Relaxed surfaces of NiTe (P42/m)

Miller indices refer to the conventional cell with roughly a = 6.8 Å, c = 7.0 Å. A slab's termination, or an adsorbate's site, needn't be the most stable one. Unless it was free, the lattice is the bulk crystal's, which may come from another functional.

A (001) slab (32 Ni and 32 Te atoms), relaxed in r2SCAN+rVV10 with the first 22 atoms held:
64
Lattice="6.8772 0 0 0 13.7543 0 0 0 28.3942" pbc="T T F"
Ni 3.226 1.83 12.577
Ni 0 3.439 12.577
Ni 3.651 5.047 12.577
Ni 3.226 8.707 12.577
Ni 0 10.316 12.577
Ni 3.651 11.924 12.577
Te 1.32 2.134 14.197
Te 5.557 4.743 14.197
Te 1.32 9.011 14.197
Te 5.557 11.62 14.197
Ni 0 0 14.344
Ni 0 6.877 14.344
Te 4.743 1.32 14.49
Te 2.134 5.557 14.49
Te 4.743 8.197 14.49
Te 2.134 12.434 14.49
Ni 3.439 0 16.11
Ni 5.047 3.226 16.11
Ni 1.83 3.651 16.11
Ni 3.439 6.877 16.11
Ni 5.047 10.104 16.11
Ni 1.83 10.528 16.11
Te 5.03 1.589 7.152
Te 1.847 12.166 7.152
Ni 0 0 7.302
Te 1.733 1.825 7.52
Te 1.634 5.841 7.526
Te 5.243 7.913 7.526
Te 5.144 11.93 7.52
Ni 3.439 0 8.527
Ni 6.596 1.899 9.02
Ni 3.439 6.877 8.984
Ni 0.281 11.855 9.02
Ni 1.507 3.838 9.082
Ni 0 6.877 9.107
Ni 5.371 9.917 9.082
Te 4.701 1.184 10.476
Te 2.176 12.57 10.476
Ni 0 0 10.719
Te 2.126 5.646 10.686
Te 4.751 8.109 10.686
Te 1.283 2.211 10.982
Te 5.542 4.745 10.956
Te 1.336 9.01 10.956
Te 5.594 11.543 10.982
Ni 0 6.877 11.451
Te 4.746 1.244 17.704
Te 2.141 5.564 17.742
Te 4.736 8.19 17.742
Te 2.131 12.511 17.704
Ni 0 6.877 17.938
Te 5.563 4.786 17.968
Te 1.314 8.968 17.968
Ni 0 0 18.1
Te 1.374 2.183 18.212
Te 5.503 11.571 18.212
Ni 6.063 2.73 19.2
Ni 0.814 11.025 19.2
Ni 3.508 2.392 19.416
Ni 3.369 11.362 19.416
Ni 3.67 4.803 19.486
Ni 3.207 8.952 19.486
Te 4.784 3.494 21.21
Te 2.093 10.261 21.21

A (001) slab (48 Ni and 48 Te atoms), relaxed in r2SCAN+rVV10 with the first 22 atoms held:
96
Lattice="6.8772 0 0 0 13.7543 0 0 0 35.4613" pbc="T T F"
Ni 3.439 0 16.11
Ni 5.047 3.226 16.11
Ni 1.83 3.651 16.11
Ni 3.439 6.877 16.11
Ni 5.047 10.104 16.11
Ni 1.83 10.528 16.11
Te 4.743 1.32 17.731
Te 2.134 5.557 17.731
Te 4.743 8.197 17.731
Te 2.134 12.434 17.731
Ni 0 0 17.877
Ni 0 6.877 17.877
Te 1.32 2.134 18.024
Te 5.557 4.743 18.024
Te 1.32 9.011 18.024
Te 5.557 11.62 18.024
Ni 3.226 1.83 19.644
Ni 0 3.439 19.644
Ni 3.651 5.047 19.644
Ni 3.226 8.707 19.644
Ni 0 10.316 19.644
Ni 3.651 11.924 19.644
Te 5.034 1.589 7.147
Te 1.843 12.165 7.147
Ni 0 0 7.298
Te 1.734 1.831 7.533
Te 5.143 11.924 7.533
Te 1.635 5.853 7.553
Te 5.242 7.901 7.553
Ni 3.439 0 8.516
Ni 6.596 1.903 9.022
Ni 3.439 6.877 9.019
Ni 0.281 11.852 9.022
Ni 1.483 3.848 9.097
Ni 0 6.877 9.138
Ni 5.394 9.906 9.097
Te 4.699 1.172 10.454
Te 2.178 12.582 10.454
Ni 0 0 10.731
Te 2.124 5.642 10.716
Te 4.753 8.113 10.716
Te 1.236 2.241 11.012
Te 5.536 4.737 10.985
Te 1.341 9.018 10.985
Te 5.642 11.513 11.012
Ni 0 6.877 11.484
Ni 3.261 1.883 12.475
Ni 3.616 11.871 12.475
Ni 3.64 4.955 12.601
Ni 3.237 8.799 12.601
Ni 6.831 3.453 12.657
Ni 0.046 10.301 12.657
Te 1.352 2.125 14.207
Te 5.536 4.764 14.242
Te 1.341 8.99 14.242
Te 5.525 11.629 14.207
Ni 0 0 14.296
Ni 0 6.877 14.283
Te 4.741 1.336 14.45
Te 2.135 5.54 14.49
Te 4.743 8.214 14.49
Te 2.136 12.418 14.45
Te 5.574 4.758 21.248
Te 1.303 8.997 21.248
Ni 0 0 21.261
Te 1.33 2.142 21.293
Te 5.547 11.612 21.293
Te 4.815 1.356 21.446
Ni 0 6.877 21.424
Te 2.062 12.399 21.446
Te 2.127 5.542 21.607
Te 4.751 8.212 21.607
Ni 3.439 0 22.963
Ni 5.284 3.174 23.162
Ni 3.439 6.877 23.237
Ni 1.593 10.58 23.162
Ni 1.636 3.65 23.275
Ni 5.241 10.104 23.275
Te 4.741 1.18 24.638
Te 2.136 12.574 24.638
Te 2.127 5.544 24.873
Te 4.75 8.21 24.873
Te 5.537 4.826 24.981
Te 1.34 8.929 24.981
Ni 0 0 25.137
Ni 0 6.877 25.076
Te 1.348 2.163 25.323
Te 5.529 11.591 25.323
Ni 5.98 2.721 26.135
Ni 0.897 11.034 26.135
Ni 3.522 2.278 26.42
Ni 3.355 11.476 26.42
Ni 3.692 4.681 26.539
Ni 3.185 9.074 26.539
Te 4.804 3.336 28.237
Te 2.073 10.418 28.237

A (101) slab (24 Ni and 24 Te atoms), relaxed in r2SCAN+rVV10 with the first 16 atoms held:
48
Lattice="6.8772 0 0 0 9.861 0 0 0 28.2134" pbc="T T F"
Te 2.134 0.509 12.07
Te 1.32 5.451 12.059
Ni 1.83 7.879 12.306
Ni 5.047 7.584 12.61
Te 4.743 5.093 12.847
Te 5.557 0.151 12.858
Ni 0 4.067 13.69
Ni 3.651 1.525 13.77
Te 2.134 3.252 14.739
Te 1.32 8.193 14.727
Ni 0 0.403 14.923
Ni 3.439 5.333 14.923
Te 5.557 2.474 15.118
Te 4.743 7.415 15.107
Ni 3.226 9.142 16.075
Ni 0 6.6 16.155
Te 3.337 4.121 7.131
Te 6.346 4.721 7.449
Te 0.437 1.029 7.514
Te 4.309 0.016 7.62
Ni 5.212 2.444 7.727
Ni 2.682 1.99 8.187
Ni 6.392 9.13 9.022
Ni 4.62 4.753 9.197
Te 1.728 8.171 9.746
Ni 0.101 5.262 9.834
Ni 3.333 0.304 9.897
Te 1.374 3.136 9.955
Te 5.276 7.132 10.141
Te 4.766 2.349 10.27
Ni 6.874 1.517 11.257
Ni 3.237 4.016 11.282
Te 1.365 0.736 16.939
Te 2.213 5.653 17.082
Ni 2.012 3.091 17.324
Ni 4.645 2.742 17.448
Te 4.804 0.27 17.706
Te 5.682 5.379 17.981
Ni 6.715 2.065 18.567
Ni 0.712 6.909 18.727
Ni 3.737 6.977 18.675
Ni 0.064 9.354 18.673
Ni 3.539 4.401 18.885
Ni 3.028 1.251 19.09
Te 2.233 8.645 19.829
Te 1.584 3.145 19.882
Te 4.839 2.64 20.114
Te 5.7 7.722 20.09

A (110) slab (24 Ni and 24 Te atoms), relaxed in r2SCAN+rVV10 with the first 22 atoms held:
48
Lattice="7.0671 0 0 0 9.7258 0 0 0 28.8487" pbc="T T F"
Ni 3.534 2.431 12.004
Te 1.62 5.439 11.993
Te 5.447 5.439 11.993
Ni 0 7.294 12.004
Te 1.62 9.15 12.015
Te 5.447 9.15 12.015
Ni 0 0.987 13.148
Ni 3.534 8.438 13.448
Te 1.913 2.42 13.86
Te 5.154 2.42 13.86
Ni 1.767 4.863 14.435
Ni 5.3 4.863 14.435
Te 1.913 7.305 15.011
Te 5.154 7.305 15.011
Ni 3.534 1.287 15.423
Ni 0 8.738 15.723
Te 1.62 0.576 16.856
Te 5.447 0.576 16.856
Ni 0 2.431 16.867
Te 1.62 4.287 16.878
Te 5.447 4.287 16.878
Ni 3.534 7.294 16.867
Te 1.751 4.391 7.05
Te 5.322 4.385 7.052
Te 7.064 0.718 7.665
Ni 3.538 5.851 8.047
Ni 0.004 3.179 8.407
Ni 0.002 5.671 8.387
Ni 3.534 3.474 8.573
Te 1.793 7.284 8.989
Te 5.28 7.283 8.994
Ni 1.354 9.704 9.612
Ni 5.709 9.705 9.612
Te 1.877 2.375 10.086
Te 5.189 2.377 10.087
Ni 3.534 6.156 10.523
Ni 0 3.907 10.799
Ni 3.534 3.159 18.189
Te 7.052 7.985 18.372
Ni 5.484 6.126 18.644
Ni 1.525 6.048 18.661
Ni 6.937 1 18.927
Ni 0.151 3.716 19.028
Ni 1.976 9.386 19.08
Te 3.469 7.39 19.373
Te 1.938 2.067 19.962
Te 5.25 2.502 19.97
Te 7.028 5.558 20.565

A (110) slab (40 Ni and 40 Te atoms), relaxed in r2SCAN+rVV10 with the first 22 atoms held:
80
Lattice="7.0671 0 0 0 9.7258 0 0 0 38.5745" pbc="T T F"
Te 1.62 0.576 16.856
Te 5.447 0.576 16.856
Ni 0 2.431 16.867
Te 1.62 4.287 16.878
Te 5.447 4.287 16.878
Ni 3.534 7.294 16.867
Ni 0 5.85 18.011
Ni 3.534 3.575 18.311
Te 1.913 7.283 18.723
Te 5.154 7.283 18.723
Ni 1.767 0 19.298
Ni 5.3 0 19.298
Te 1.913 2.443 19.874
Te 5.154 2.443 19.874
Ni 3.534 6.15 20.286
Ni 0 3.875 20.586
Ni 3.534 2.431 21.73
Te 1.62 5.439 21.719
Te 5.447 5.439 21.719
Ni 0 7.294 21.73
Te 1.62 9.15 21.741
Te 5.447 9.15 21.741
Te 1.749 4.358 7.05
Te 5.317 4.35 7.05
Te 7.065 0.666 7.716
Ni 3.536 5.825 8.036
Ni 0.002 3.152 8.41
Ni 7.066 5.646 8.378
Ni 3.532 3.445 8.578
Te 1.79 7.262 8.992
Te 5.277 7.262 8.998
Ni 1.357 9.665 9.672
Ni 5.709 9.666 9.674
Te 1.869 2.34 10.087
Te 5.194 2.34 10.087
Ni 3.531 6.116 10.496
Ni 7.065 3.873 10.799
Ni 7.063 7.275 11.936
Ni 3.533 2.482 11.971
Te 1.631 5.414 11.966
Te 5.43 5.413 11.966
Te 1.624 9.117 12.094
Te 5.44 9.119 12.096
Ni 7.066 0.979 13.176
Ni 3.532 8.441 13.515
Te 1.916 2.425 13.851
Te 5.149 2.426 13.852
Ni 1.776 4.863 14.427
Ni 5.289 4.864 14.427
Te 1.9 7.289 15.031
Te 5.165 7.289 15.03
Ni 3.532 1.285 15.414
Ni 7.066 8.728 15.748
Ni 7.024 0.994 22.777
Ni 3.73 8.042 23.15
Ni 3.477 0.67 23.328
Te 1.709 2.483 23.433
Te 5.239 2.484 23.561
Ni 1.177 4.719 24.142
Ni 5.717 4.883 24.204
Te 2.195 6.842 24.711
Te 5.48 7.288 24.932
Ni 0.671 8.571 25.628
Te 2.875 0.286 25.682
Ni 1.602 2.53 25.974
Te 6.611 0.992 26.162
Te 6.923 4.359 26.41
Ni 3.747 6.653 26.667
Te 3.484 3.982 26.855
Ni 1.501 0.587 27.8
Ni 5.379 2.627 27.764
Ni 3.706 8.914 27.827
Te 1.463 7.722 27.92
Ni 1.779 3.14 28.542
Ni 0.111 5.767 28.459
Ni 2.714 5.652 28.624
Te 4.931 6.893 28.86
Te 3.632 1.344 29.125
Te 7.038 1.708 29.413
Te 1.303 4.745 30.377

A (100) slab (32 Ni and 32 Te atoms), relaxed in r2SCAN+rVV10 with the first 26 atoms held:
64
Lattice="6.8772 0 0 0 14.1342 0 0 0 28.0143" pbc="T T F"
Te 1.32 1.913 11.873
Te 1.32 5.154 11.873
Te 1.32 8.98 11.873
Te 1.32 12.221 11.873
Ni 3.226 3.534 12.177
Ni 3.226 10.601 12.177
Te 4.743 1.62 12.687
Te 4.743 5.447 12.687
Te 4.743 8.687 12.687
Te 4.743 12.514 12.687
Ni 3.439 0 14.007
Ni 0 1.767 14.007
Ni 0 5.3 14.007
Ni 3.439 7.067 14.007
Ni 0 8.834 14.007
Ni 0 12.367 14.007
Te 2.134 1.62 15.327
Te 2.134 5.447 15.327
Te 2.134 8.687 15.327
Te 2.134 12.514 15.327
Ni 3.651 3.534 15.837
Ni 3.651 10.601 15.837
Te 5.557 1.913 16.141
Te 5.557 5.154 16.141
Te 5.557 8.98 16.141
Te 5.557 12.221 16.141
Te 1.28 5.285 8.389
Te 1.28 8.849 8.389
Te 2.089 1.737 8.473
Te 2.089 12.397 8.473
Te 4.788 5.579 8.757
Te 4.788 8.556 8.757
Ni 2.881 7.067 9.145
Ni 3.08 3.856 9.379
Ni 3.08 10.278 9.379
Te 5.129 2.524 9.735
Te 5.129 11.61 9.735
Ni 0.141 1.123 9.758
Ni 0.141 13.011 9.758
Ni 0.665 3.508 10.054
Ni 0.665 10.626 10.054
Ni 0.793 7.067 10.233
Ni 2.234 0 10.377
Ni 4.942 0 10.765
Ni 5.06 7.067 10.76
Ni 1.935 7.067 17.249
Ni 1.817 0 17.254
Ni 4.643 7.067 17.638
Ni 6.084 0 17.781
Ni 6.212 3.559 17.96
Ni 6.212 10.575 17.96
Te 1.748 4.543 18.279
Ni 6.736 5.944 18.256
Ni 6.736 8.19 18.256
Te 1.748 9.591 18.279
Ni 3.797 3.211 18.636
Ni 3.797 10.923 18.636
Ni 3.996 0 18.869
Te 2.09 1.488 19.257
Te 2.09 12.646 19.257
Te 4.788 5.33 19.542
Te 4.788 8.804 19.542
Te 5.597 1.782 19.625
Te 5.597 12.352 19.625
